Relaxed surfaces of VN3Zr2Mo5 (P4/mmm)

Miller indices refer to the conventional cell with roughly a = 3.1 Å, c = 14.6 Å. A slab's termination, or an adsorbate's site, needn't be the most stable one. Unless it was free, the lattice is the bulk crystal's, which may come from another functional.

A (001) slab (20 Mo, 12 N, 4 V and 8 Zr atoms), relaxed in r2SCAN with the first 16 atoms held:
44
Lattice="4.486 0 0 0 8.9632 0 0 0 27.5202" pbc="T T F"
Mo 2.243 0.001 11.145
Mo 0 2.24 11.145
Mo 2.243 4.482 11.145
Mo 0 6.722 11.145
Mo 0 0.001 12.742
Mo 2.243 2.24 12.742
Mo 0 4.482 12.742
Mo 2.243 6.722 12.742
Mo 2.243 0.001 14.34
Mo 0 2.24 14.34
Mo 2.243 4.482 14.34
Mo 0 6.722 14.34
Mo 2.243 2.244 15.813
Mo 0 4.478 15.813
Mo 2.243 6.726 15.813
Mo 0 8.96 15.813
N 0 0 7.471
N 2.243 2.241 7.471
N 0 4.482 7.471
N 2.243 6.722 7.471
Zr 2.243 0 7.754
Zr 0 2.241 7.754
Zr 2.243 4.482 7.754
Zr 0 6.722 7.754
Mo 0 0 9.681
Mo 2.243 2.241 9.681
Mo 0 4.481 9.681
Mo 2.243 6.723 9.681
Zr 0 2.248 17.797
Zr 2.243 4.474 17.797
Zr 0 6.73 17.797
Zr 2.243 8.956 17.797
N 2.243 2.245 18.001
N 0 4.478 18.001
N 2.243 6.726 18.001
N 0 8.959 18.001
V 0 0.185 19.98
V 2.243 2.056 19.98
V 0 4.667 19.98
V 2.243 6.537 19.98
N 2.243 0.143 20.06
N 0 2.098 20.06
N 2.243 4.625 20.06
N 0 6.579 20.06
